Relaxed structures: Cs2AuSb

In Cs2AuSb, one Sb atom in 8 was replaced by As or Te. All runs used one cell of 32 atoms, in which the atoms and the lattice relaxed.

As substituting for Sb in Cs2AuSb (Cmcm), 1 in 8, relaxed in r2SCAN (VASP):
{"group": "Amm2", "cell": {"a": 11.644, "b": 14.516, "c": 15.922}, "sites": [["As", "2b", 0.5, 0, 0.248], ["Au", "4d", 0, 0.1245, 0.127], ["Au", "4d", 0, 0.1245, 0.6256], ["Au", "4e", 0.5, 0.1124, 0.3664], ["Au", "4e", 0.5, 0.1283, 0.8768], ["Cs", "4c", 0.1661, 0, 0.7876], ["Cs", "4c", 0.1728, 0, 0.2875], ["Cs", "4c", 0.3335, 0, 0.5393], ["Cs", "4c", 0.3359, 0, 0.0382], ["Cs", "8f", 0.1655, 0.2497, 0.4648], ["Cs", "8f", 0.335, 0.2486, 0.2137], ["Sb", "2a", 0, 0, 0.005], ["Sb", "2a", 0, 0, 0.5033], ["Sb", "2b", 0.5, 0, 0.7579], ["Sb", "4d", 0, 0.2495, 0.7475], ["Sb", "4e", 0.5, 0.238, 0.49]]}

As substituting for Sb in Cs2AuSb (Cmcm), 1 in 8, relaxed in PBEsol (VASP):
{"group": "Amm2", "cell": {"a": 11.448, "b": 14.13, "c": 15.778}, "sites": [["As", "2b", 0.5, 0, 0.245], ["Au", "4d", 0, 0.1243, 0.127], ["Au", "4d", 0, 0.1244, 0.6258], ["Au", "4e", 0.5, 0.1111, 0.367], ["Au", "4e", 0.5, 0.128, 0.8768], ["Cs", "4c", 0.1665, 0, 0.7882], ["Cs", "4c", 0.173, 0, 0.2881], ["Cs", "4c", 0.3328, 0, 0.5402], ["Cs", "4c", 0.3355, 0, 0.0386], ["Cs", "8f", 0.1659, 0.2497, 0.4642], ["Cs", "8f", 0.3347, 0.2485, 0.213], ["Sb", "2a", 0, 0, 0.0024], ["Sb", "2a", 0, 0, 0.5009], ["Sb", "2b", 0.5, 0, 0.755], ["Sb", "4d", 0, 0.2495, 0.7501], ["Sb", "4e", 0.5, 0.2376, 0.4922]]}

Te substituting for Sb in Cs2AuSb (Cmcm), 1 in 8, relaxed in r2SCAN (VASP):
{"group": "Amm2", "cell": {"a": 11.653, "b": 14.496, "c": 16.172}, "sites": [["Au", "4d", 0, 0.1232, 0.1272], ["Au", "4d", 0, 0.1258, 0.6269], ["Au", "4e", 0.5, 0.0949, 0.3846], ["Au", "4e", 0.5, 0.133, 0.8731], ["Cs", "4c", 0.1645, 0, 0.7871], ["Cs", "4c", 0.1749, 0, 0.2899], ["Cs", "4c", 0.3299, 0, 0.5521], ["Cs", "4c", 0.3332, 0, 0.021], ["Cs", "8f", 0.1648, 0.2485, 0.4653], ["Cs", "8f", 0.336, 0.2439, 0.2126], ["Sb", "2a", 0, 0, 0.0055], ["Sb", "2a", 0, 0, 0.5067], ["Sb", "2b", 0.5, 0, 0.7603], ["Sb", "4d", 0, 0.2486, 0.2471], ["Sb", "4e", 0.5, 0.2369, 0.4877], ["Te", "2b", 0.5, 0, 0.2228]]}

Te substituting for Sb in Cs2AuSb (Cmcm), 1 in 8, relaxed in PBEsol (VASP):
{"group": "Amm2", "cell": {"a": 11.46, "b": 13.858, "c": 16.094}, "sites": [["Au", "4d", 0, 0.1227, 0.1262], ["Au", "4d", 0, 0.1261, 0.6266], ["Au", "4e", 0.5, 0.102, 0.3804], ["Au", "4e", 0.5, 0.1327, 0.8744], ["Cs", "4c", 0.165, 0, 0.7897], ["Cs", "4c", 0.1715, 0, 0.2914], ["Cs", "4c", 0.3293, 0, 0.5504], ["Cs", "4c", 0.3322, 0, 0.0284], ["Cs", "8f", 0.1651, 0.2483, 0.4619], ["Cs", "8f", 0.3329, 0.249, 0.2094], ["Sb", "2a", 0, 0, 0.0004], ["Sb", "2a", 0, 0, 0.5029], ["Sb", "2b", 0.5, 0, 0.7566], ["Sb", "4d", 0, 0.2479, 0.2501], ["Sb", "4e", 0.5, 0.2377, 0.494], ["Te", "2b", 0.5, 0, 0.2317]]}
